Relaxed structures from a DFT study of Al on Ga's site at the threading mixed (a+c) dislocation in GaN (P63mc)

They can include metastable forms and reference structures, such as a clean host or a free molecule. Learned potentials proposed many of the starting structures, and made any amorphous part.

Carriers that the clean core traps (336 Ga and 336 N atoms, charge +2), relaxed in r2SCAN:
672
Lattice="19.2073 -19.3712 2.4399 18.9034 19.3712 -3.2153 0 0 10.3674" pbc="T T T"
N 21.717 9.209 -1.775
N 16.972 11.987 -1.824
N 23.347 11.99 -1.791
N 20.184 11.979 -1.739
N 15.514 14.826 -1.722
N 18.757 14.761 -1.621
N 21.942 14.759 -1.621
Ga 28.037 7.445 -1.533
Ga 13.691 10.14 -1.508
Ga 15.3 7.28 -1.361
Ga 26.452 10.161 -1.384
N 20.648 17.534 -1.409
N 17.471 17.565 -1.405
Ga 26.617 4.705 -1.159
Ga 24.914 7.419 -1.218
Ga 16.909 10.104 -1.244
Ga 23.307 10.154 -1.182
Ga 15.37 12.924 -1.246
Ga 24.948 12.914 -1.186
Ga 18.552 7.343 -1.132
Ga 21.761 7.382 -1.09
Ga 20.127 10.125 -1.136
Ga 18.6 12.889 -1.094
Ga 21.793 12.903 -1.076
Ga 23.507 4.642 -0.959
Ga 20.331 4.61 -0.92
Ga 17.203 15.696 -0.95
Ga 20.394 15.672 -0.913
Ga 28.603 2.049 -0.837
Ga 22.29 1.866 -0.652
Ga 25.451 1.902 -0.734
Ga 19.111 18.454 -0.687
Ga 35.354 0.985 -0.619
Ga 32.188 1.228 -0.643
Ga 19.131 1.823 -0.631
Ga 24.191 -0.887 -0.353
N 32.568 4.784 -0.415
N 7.086 4.646 -0.268
Ga 12.849 0.539 -0.125
Ga 34.166 3.781 -0.137
N 10.36 4.581 -0.097
Ga 26.151 -3.658 0.03
Ga 9.888 0.844 0.037
Ga 6.743 0.915 0.048
N 8.864 7.401 -0.043
Ga 3.583 0.923 0.063
N 10.522 10.212 0.14
N 29.538 4.808 0.226
N 12.12 7.327 0.247
N 31.36 -4.422 0.326
Ga 16.778 -3.801 0.306
Ga 5.451 3.698 0.273
Ga 8.66 3.666 0.343
Ga 27.996 -6.447 0.399
Ga 29.495 -3.706 0.433
N 13.728 4.407 0.421
N 27.972 7.473 0.407
Ga 7.21 6.469 0.468
N 13.735 10.155 0.466
Ga 11.932 3.574 0.57
N 15.334 7.277 0.612
N 26.404 10.184 0.559
N 12.197 -4.775 0.713
Ga 31.186 4.136 0.672
Ga 10.428 6.412 0.662
N 24.889 7.416 0.727
N 16.925 10.114 0.721
N 15.394 12.951 0.723
Ga 15.389 -6.591 0.819
Ga 31.307 -6.357 0.829
N 26.587 4.69 0.781
N 18.568 7.327 0.831
N 20.121 10.131 0.821
N 23.281 10.165 0.768
N 24.899 12.947 0.762
N 17.126 4.503 0.93
Ga 29.598 6.619 0.854
N 21.76 7.372 0.863
Ga 12.079 9.196 0.907
N 18.588 12.912 0.866
N 21.76 12.927 0.877
N 33.491 -1.682 1.045
N 20.358 4.578 1.04
N 23.517 4.62 0.991
Ga 13.675 6.285 1.04
Ga 28.016 9.278 1.042
N 17.184 15.724 1.01
N 20.352 15.705 1.042
N 28.657 2.015 1.105
N 7.554 -7.391 1.227
Ga 13.838 -4.066 1.173
N 25.486 1.877 1.218
Ga 15.292 9.153 1.224
Ga 13.738 11.988 1.153
Ga 12.272 -6.586 1.32
N 9.228 -4.667 1.26
Ga 33.16 -3.556 1.331
N 30.276 -0.59 1.304
N 35.365 1.017 1.337
N 32.239 1.309 1.293
N 19.161 1.78 1.328
N 22.324 1.833 1.304
Ga 26.498 6.536 1.288
Ga 24.882 9.249 1.33
N 19.063 18.493 1.265
N 16.006 1.642 1.35
Ga 28.187 3.846 1.36
Ga 16.957 6.393 1.415
Ga 18.524 9.189 1.421
Ga 16.966 11.96 1.395
Ga 23.352 11.989 1.443
Ga 10.689 -9.242 1.481
N 6.17 -4.609 1.497
N 27.326 -0.841 1.499
Ga 20.192 6.446 1.547
Ga 23.37 6.479 1.504
Ga 21.725 9.22 1.456
Ga 20.179 11.968 1.488
Ga 15.554 14.777 1.471
N 11.204 -1.984 1.56
N 21.061 -0.964 1.648
N 24.212 -0.92 1.599
Ga 15.59 3.514 1.583
Ga 25.127 3.74 1.646
Ga 18.756 14.735 1.598
Ga 21.931 14.743 1.609
N 8.066 -1.847 1.685
N 14.759 -1.361 1.699
N 17.891 -1.056 1.715
Ga 18.802 3.651 1.739
Ga 9.166 -6.505 1.77
Ga 10.831 -3.822 1.842
N 4.909 -1.831 1.769
Ga 35.163 -0.858 1.775
Ga 32.082 -0.594 1.844
N 12.83 0.573 1.804
Ga 21.989 3.699 1.752
N 34.137 3.855 1.795
Ga 17.464 17.538 1.817
Ga 20.63 17.514 1.817
N 22.983 -3.709 1.931
Ga 27.142 1.057 1.905
N 19.848 -3.75 2.009
N 26.12 -3.666 1.966
N 3.605 0.945 2.018
N 6.766 0.944 2.002
N 9.902 0.888 1.988
Ga 23.95 0.959 2.012
Ga 30.395 1.583 1.972
N 23.075 -14.723 2.131
Ga 7.776 -3.707 2.133
Ga 17.659 0.831 2.098
Ga 20.79 0.913 2.064
Ga 33.857 2.002 2.105
N 19.904 -14.722 2.192
N 21.609 -6.49 2.185
N 24.801 -6.462 2.181
N 16.756 -3.883 2.242
Ga 28.964 -1.598 2.227
Ga 14.651 0.579 2.248
N 5.476 3.725 2.231
N 21.629 -11.982 2.271
N 24.827 -11.97 2.262
N 23.263 -9.23 2.265
N 26.477 -9.207 2.339
Ga 4.65 -3.69 2.263
N 29.298 -3.532 2.334
Ga 25.823 -1.779 2.325
N 8.691 3.707 2.306
N 16.781 -14.664 2.374
N 18.472 -11.974 2.423
N 20.086 -9.252 2.353
N 18.463 -6.542 2.361
N 28.031 -6.441 2.353
Ga 19.532 -1.884 2.429
Ga 22.679 -1.837 2.364
Ga 12.878 -1.401 2.403
Ga 9.713 -1 2.386
N 7.234 6.496 2.428
Ga 19.627 -18.446 2.54
Ga 16.379 -2.037 2.525
Ga 3.369 -0.92 2.504
Ga 6.534 -0.927 2.458
N 11.966 3.607 2.53
N 31.055 3.743 2.473
N 16.931 -9.261 2.605
N 10.463 6.442 2.628
Ga 21.483 -15.681 2.731
N 15.333 -11.94 2.73
Ga 21.449 -4.627 2.682
Ga 24.576 -4.592 2.671
Ga 27.701 -4.565 2.716
Ga 11.567 1.704 2.721
Ga 8.393 1.822 2.734
Ga 2.061 1.851 2.744
Ga 5.225 1.855 2.722
Ga 18.344 -15.671 2.838
Ga 23.214 -7.381 2.846
N 15.332 -6.563 2.757
N 31.382 -6.364 2.794
Ga 18.366 -4.688 2.848
Ga 32.672 4.671 2.841
N 29.543 6.536 2.791
Ga 20.062 -12.919 2.94
Ga 23.222 -12.909 2.86
Ga 21.687 -10.158 2.939
Ga 24.861 -10.135 2.925
Ga 20.073 -7.416 2.944
Ga 26.407 -7.356 2.934
N 12.106 9.218 2.879
N 13.782 -9.244 2.993
N 13.719 -3.778 2.99
Ga 7.105 4.619 2.954
N 13.729 6.309 3.017
N 27.969 9.241 2.982
Ga 18.544 -10.167 3.109
Ga 28.077 -10.119 3.063
Ga 10.363 4.537 3.116
N 13.682 12.116 3.121
Ga 16.936 -12.887 3.164
N 12.199 -11.898 3.175
Ga 16.957 -7.444 3.222
Ga 29.659 -7.288 3.207
N 26.446 6.486 3.232
Ga 8.847 7.384 3.175
N 15.298 9.187 3.195
N 12.21 -6.529 3.259
Ga 15.306 -4.724 3.317
N 33.198 -3.567 3.3
N 28.095 3.744 3.302
N 24.853 9.229 3.276
Ga 15.409 -10.144 3.43
N 10.633 -9.209 3.422
N 16.973 6.385 3.38
N 18.526 9.195 3.382
N 21.714 9.211 3.409
Ga 10.47 10.2 3.351
N 16.958 11.997 3.361
N 20.181 11.979 3.445
N 23.346 11.991 3.393
N 15.537 14.84 3.447
N 15.531 3.526 3.523
Ga 29.691 4.751 3.473
N 20.178 6.426 3.503
N 23.336 6.446 3.454
Ga 12.076 7.304 3.456
Ga 13.832 -12.793 3.569
Ga 31.66 -4.642 3.595
N 25.064 3.686 3.593
N 18.771 14.759 3.559
N 21.946 14.758 3.562
Ga 13.833 -7.447 3.655
N 9.104 -6.463 3.713
N 35.127 -0.828 3.724
N 18.76 3.623 3.697
N 21.941 3.656 3.705
Ga 13.752 4.419 3.651
Ga 28.037 7.451 3.651
Ga 13.667 10.172 3.678
Ga 12.262 -10.105 3.848
N 10.734 -3.736 3.777
N 32.103 -0.582 3.776
Ga 15.292 7.291 3.823
Ga 26.452 10.163 3.799
N 20.654 17.534 3.773
N 17.485 17.571 3.778
N 27.072 1.01 3.866
N 30.312 1.387 3.895
Ga 16.9 10.112 3.939
Ga 15.35 12.938 3.932
Ga 12.346 -4.728 3.96
N 17.612 0.79 4.047
N 20.74 0.863 4.017
N 23.894 0.904 3.969
Ga 26.614 4.721 4.023
Ga 24.911 7.425 3.966
Ga 20.124 10.126 4.048
Ga 23.305 10.156 4.002
Ga 24.948 12.915 3.998
Ga 10.707 -7.417 4.114
N 7.706 -3.656 4.079
N 33.861 2.087 4.056
Ga 17.076 4.555 4.142
Ga 18.548 7.347 4.052
Ga 21.757 7.386 4.094
Ga 18.596 12.889 4.09
Ga 21.791 12.903 4.107
N 4.594 -3.649 4.213
Ga 33.485 -1.729 4.247
N 28.916 -1.602 4.193
N 14.613 0.551 4.181
Ga 23.501 4.651 4.224
Ga 17.245 15.704 4.243
N 22.637 -1.888 4.319
N 25.79 -1.83 4.282
N 12.823 -1.324 4.338
N 9.651 -0.945 4.346
Ga 28.594 2.104 4.331
Ga 20.327 4.613 4.264
Ga 20.404 15.672 4.272
N 19.486 -1.939 4.383
N 6.473 -0.878 4.413
Ga 25.437 1.935 4.443
N 19.642 -18.422 4.494
Ga 7.58 -7.386 4.468
Ga 9.258 -4.691 4.505
Ga 29.397 -3.481 4.539
N 16.379 -2.116 4.475
N 3.313 -0.878 4.457
Ga 32.231 1.271 4.542
Ga 22.283 1.872 4.531
Ga 19.125 18.459 4.497
N 21.415 -4.666 4.633
N 24.596 -4.61 4.628
Ga 30.339 -0.45 4.569
Ga 35.36 0.978 4.556
Ga 15.98 1.715 4.573
Ga 19.128 1.826 4.553
N 21.499 -15.658 4.684
Ga 6.166 -4.623 4.733
N 27.801 -4.525 4.711
Ga 27.264 -0.73 4.737
N 11.503 1.792 4.679
N 2.01 1.891 4.697
N 5.179 1.897 4.676
N 8.352 1.874 4.69
N 18.344 -15.645 4.786
N 23.235 -12.886 4.814
N 23.206 -7.386 4.8
N 18.296 -4.746 4.792
Ga 11.151 -2.071 4.793
Ga 24.174 -0.874 4.829
N 32.569 4.775 4.774
N 20.054 -12.903 4.889
N 21.678 -10.151 4.889
N 24.88 -10.113 4.883
N 20.033 -7.434 4.891
N 26.439 -7.321 4.896
Ga 8.036 -1.881 4.912
Ga 14.729 -1.282 4.938
Ga 17.866 -0.994 4.938
Ga 21.03 -0.921 4.876
N 7.087 4.652 4.916
N 28.102 -10.103 5.028
Ga 4.885 -1.852 4.997
N 16.905 -12.869 5.105
N 18.511 -10.167 5.053
Ga 12.849 0.54 5.059
Ga 34.177 3.787 5.05
N 10.359 4.587 5.087
N 8.866 7.416 5.143
Ga 18.11 -17.505 5.249
N 16.891 -7.477 5.164
N 29.673 -7.274 5.174
Ga 19.835 -3.71 5.244
Ga 22.965 -3.671 5.166
Ga 26.147 -3.611 5.196
Ga 9.887 0.845 5.22
Ga 3.584 0.923 5.246
Ga 6.743 0.916 5.232
N 15.192 -4.817 5.253
N 31.014 -4.347 5.342
N 10.524 10.25 5.325
Ga 19.958 -14.755 5.427
Ga 23.112 -14.748 5.361
N 15.351 -10.169 5.371
Ga 21.604 -6.464 5.417
Ga 24.775 -6.427 5.404
N 29.549 4.801 5.415
N 12.119 7.342 5.43
N 13.756 -12.859 5.508
Ga 21.659 -11.991 5.505
Ga 24.839 -11.973 5.49
Ga 23.266 -9.216 5.496
Ga 16.778 -3.8 5.49
Ga 5.452 3.701 5.457
Ga 8.66 3.669 5.527
Ga 16.857 -14.712 5.612
Ga 20.111 -9.242 5.591
Ga 26.468 -9.181 5.563
N 13.759 -7.484 5.594
Ga 18.482 -6.514 5.603
Ga 27.998 -6.319 5.573
N 13.723 4.415 5.602
N 27.975 7.47 5.591
N 13.723 10.193 5.647
Ga 18.523 -11.99 5.662
Ga 7.213 6.477 5.652
N 26.405 10.183 5.743
N 12.2 -10.142 5.787
Ga 16.977 -9.272 5.847
Ga 11.931 3.578 5.754
Ga 10.429 6.419 5.845
N 15.328 7.289 5.795
N 12.197 -4.775 5.897
Ga 31.188 4.107 5.857
N 24.89 7.415 5.911
N 16.923 10.12 5.903
N 24.899 12.947 5.946
N 15.395 12.97 5.898
Ga 15.396 -11.979 5.974
Ga 15.39 -6.59 6.002
Ga 31.191 -6.253 5.988
N 26.59 4.687 5.966
Ga 29.601 6.614 6.037
N 18.567 7.329 6.014
N 21.76 7.372 6.047
N 20.12 10.132 6.004
N 23.281 10.165 5.952
N 18.587 12.915 6.049
N 10.641 -7.44 6.052
N 17.125 4.507 6.113
Ga 12.079 9.213 6.088
N 21.76 12.927 6.06
Ga 13.839 -9.272 6.237
N 33.53 -1.625 6.21
N 20.359 4.579 6.223
N 23.518 4.619 6.176
Ga 13.673 6.291 6.223
Ga 28.017 9.276 6.225
N 17.182 15.727 6.197
N 20.352 15.706 6.226
N 28.658 2.01 6.281
Ga 13.727 12.041 6.318
Ga 12.27 -11.933 6.417
N 7.553 -7.39 6.41
N 9.228 -4.667 6.444
Ga 13.838 -4.065 6.357
N 25.489 1.876 6.405
Ga 15.287 9.167 6.404
N 19.069 18.495 6.449
Ga 12.272 -6.585 6.504
N 30.359 -0.49 6.474
N 35.381 1.04 6.516
N 32.267 1.339 6.482
N 16.007 1.642 6.534
N 19.162 1.78 6.511
N 22.326 1.831 6.489
Ga 28.188 3.841 6.547
Ga 26.499 6.534 6.473
Ga 24.882 9.248 6.514
Ga 33.383 -3.442 6.641
Ga 16.955 6.397 6.598
Ga 18.522 9.191 6.605
Ga 21.725 9.22 6.64
Ga 16.963 11.965 6.577
Ga 23.352 11.989 6.627
Ga 10.69 -9.24 6.665
N 6.171 -4.609 6.681
N 11.204 -1.984 6.743
N 27.311 -0.817 6.698
Ga 20.191 6.447 6.731
Ga 23.37 6.478 6.689
Ga 20.178 11.968 6.672
Ga 15.559 14.768 6.692
N 21.066 -0.965 6.832
N 24.222 -0.923 6.785
Ga 15.596 3.513 6.77
Ga 25.128 3.739 6.834
Ga 18.756 14.736 6.788
Ga 21.931 14.743 6.793
N 8.067 -1.848 6.869
N 14.76 -1.362 6.883
N 17.893 -1.057 6.899
Ga 18.803 3.652 6.923
Ga 21.99 3.698 6.936
Ga 9.166 -6.504 6.953
Ga 10.831 -3.822 7.026
N 4.912 -1.831 6.952
Ga 35.205 -0.821 6.96
Ga 32.138 -0.562 7.042
N 12.831 0.572 6.987
N 34.143 3.864 6.984
Ga 17.474 17.541 7.008
Ga 20.632 17.515 7.003
N 23.012 -3.707 7.12
Ga 29.009 -1.56 7.056
Ga 27.147 1.081 7.117
N 18.061 -17.46 7.201
N 19.859 -3.75 7.194
N 26.226 -3.661 7.165
N 3.608 0.945 7.201
N 6.767 0.944 7.186
N 9.903 0.887 7.172
Ga 20.793 0.912 7.248
Ga 23.954 0.956 7.197
Ga 30.403 1.587 7.173
N 23.078 -14.719 7.315
Ga 7.777 -3.707 7.317
Ga 17.661 0.83 7.282
Ga 33.875 2.016 7.304
N 19.907 -14.721 7.376
N 24.835 -11.955 7.447
N 23.269 -9.22 7.449
N 21.617 -6.488 7.368
N 24.812 -6.449 7.36
N 16.761 -3.884 7.426
Ga 4.653 -3.691 7.447
Ga 14.652 0.578 7.432
N 5.477 3.725 7.414
N 21.632 -11.979 7.455
N 20.09 -9.249 7.537
N 26.499 -9.164 7.523
N 18.466 -6.542 7.545
N 28.084 -6.282 7.549
Ga 22.688 -1.836 7.55
Ga 25.833 -1.789 7.515
N 8.692 3.705 7.489
N 16.787 -14.661 7.555
N 18.474 -11.972 7.607
Ga 19.536 -1.885 7.613
Ga 12.879 -1.402 7.587
Ga 9.713 -1 7.57
Ga 6.536 -0.927 7.642
N 7.236 6.494 7.612
Ga 19.629 -18.447 7.722
Ga 16.381 -2.038 7.709
Ga 3.373 -0.92 7.687
N 11.967 3.604 7.713
N 31.048 3.712 7.671
N 16.932 -9.262 7.789
Ga 24.636 -4.58 7.842
N 10.466 6.437 7.811
Ga 21.486 -15.679 7.914
N 15.333 -11.942 7.915
N 15.333 -6.563 7.941
Ga 21.468 -4.625 7.864
Ga 11.568 1.702 7.904
Ga 8.394 1.821 7.917
Ga 2.065 1.852 7.928
Ga 5.227 1.855 7.905
Ga 18.346 -15.672 8.019
Ga 23.227 -12.902 8.042
Ga 23.226 -7.37 8.03
N 31.351 -6.225 7.97
Ga 18.373 -4.688 8.031
Ga 32.665 4.667 8.024
N 29.541 6.524 7.975
Ga 20.064 -12.917 8.123
Ga 21.693 -10.153 8.122
Ga 24.876 -10.113 8.105
Ga 20.078 -7.413 8.127
Ga 26.443 -7.293 8.094
Ga 27.875 -4.417 8.123
Ga 7.106 4.616 8.137
N 12.121 9.201 8.061
Ga 28.084 -10.098 8.248
N 13.782 -9.244 8.176
N 13.721 -3.778 8.174
N 29.33 -3.036 8.201
N 13.735 6.301 8.201
N 27.969 9.236 8.165
Ga 16.939 -12.885 8.348
Ga 18.547 -10.165 8.292
Ga 10.364 4.532 8.299
N 13.741 12.052 8.288
N 12.2 -11.899 8.358
Ga 16.959 -7.444 8.406
Ga 29.68 -7.238 8.385
N 12.211 -6.529 8.443
N 26.448 6.474 8.417
Ga 8.851 7.378 8.357
N 15.316 9.167 8.375
Ga 15.309 -4.724 8.5
N 33.214 -3.526 8.532
N 28.092 3.706 8.493
N 24.855 9.225 8.46
Ga 10.49 10.18 8.535
Ga 15.409 -10.145 8.614
N 10.634 -9.21 8.606
N 16.98 6.379 8.563
N 23.34 6.439 8.639
Ga 12.081 7.292 8.64
N 18.533 9.19 8.565
N 15.536 3.522 8.709
Ga 29.678 4.736 8.658
N 20.182 6.423 8.687
Ga 13.83 -12.799 8.751
Ga 13.834 -7.447 8.838
Ga 31.554 -4.472 8.794
N 25.07 3.664 8.781
Ga 13.756 4.413 8.836
N 9.105 -6.463 8.896
N 35.146 -0.812 8.908
N 18.764 3.62 8.881
N 21.944 3.651 8.889
Ga 12.263 -10.107 9.032
N 10.735 -3.737 8.961
N 32.12 -0.614 8.965
Ga 12.347 -4.728 9.143
N 27.099 0.931 9.073
N 30.27 1.248 9.075
N 17.615 0.788 9.231
N 20.745 0.859 9.201
N 23.9 0.889 9.153
Ga 10.707 -7.417 9.297
N 7.706 -3.656 9.262
N 33.831 2.072 9.251
Ga 17.081 4.552 9.327
N 4.593 -3.65 9.398
N 14.614 0.55 9.364
N 29.111 -2.136 9.469
N 22.648 -1.894 9.504
N 25.809 -1.877 9.469
Ga 33.526 -1.71 9.466
N 12.824 -1.325 9.522
N 9.652 -0.946 9.529
N 19.491 -1.941 9.567
N 3.314 -0.879 9.64
N 6.474 -0.879 9.597
N 19.648 -18.419 9.677
Ga 7.581 -7.387 9.652
Ga 9.259 -4.691 9.688
N 16.381 -2.117 9.659
N 21.419 -4.669 9.815
N 24.606 -4.633 9.799
Ga 30.347 -0.658 9.751
Ga 15.982 1.713 9.758
N 21.5 -15.658 9.867
Ga 6.167 -4.623 9.917
Ga 27.332 -0.863 9.929
N 11.504 1.79 9.862
N 2.009 1.89 9.881
N 5.178 1.895 9.859
N 8.352 1.872 9.873
N 18.347 -15.638 9.968
N 23.233 -12.889 9.996
N 23.206 -7.392 9.985
N 18.297 -4.747 9.975
Ga 11.151 -2.072 9.977
N 20.054 -12.901 10.072
N 21.677 -10.153 10.072
N 24.875 -10.124 10.062
N 20.034 -7.435 10.074
N 26.431 -7.359 10.055
N 27.879 -4.605 10.085
Ga 8.036 -1.881 10.096
Ga 14.73 -1.283 10.121
Ga 17.869 -0.996 10.121
Ga 21.036 -0.925 10.059
N 18.511 -10.166 10.237
N 28.111 -10.106 10.214
Ga 4.886 -1.852 10.182
N 16.905 -12.865 10.289
N 16.891 -7.478 10.348
Ga 22.973 -3.681 10.343
Ga 18.122 -17.494 10.435
N 29.73 -7.286 10.356
N 15.192 -4.818 10.436
Ga 19.838 -3.713 10.426
Ga 23.113 -14.75 10.544
Ga 19.961 -14.752 10.611
N 15.349 -10.171 10.554
Ga 21.605 -6.466 10.6
Ga 24.779 -6.445 10.588
N 13.75 -12.864 10.691
Ga 21.659 -11.992 10.688
Ga 24.836 -11.981 10.672
Ga 23.265 -9.222 10.678
Ga 26.46 -9.208 10.743
Ga 16.862 -14.705 10.799
Ga 18.523 -11.988 10.846
Ga 20.11 -9.242 10.774
N 13.759 -7.486 10.778
Ga 18.482 -6.515 10.786
N 12.198 -10.146 10.971
Ga 16.976 -9.273 11.03
Ga 15.392 -11.981 11.156
N 10.64 -7.442 11.236
Ga 13.838 -9.274 11.42
Ga 12.266 -11.938 11.602
N 18.057 -17.456 12.387
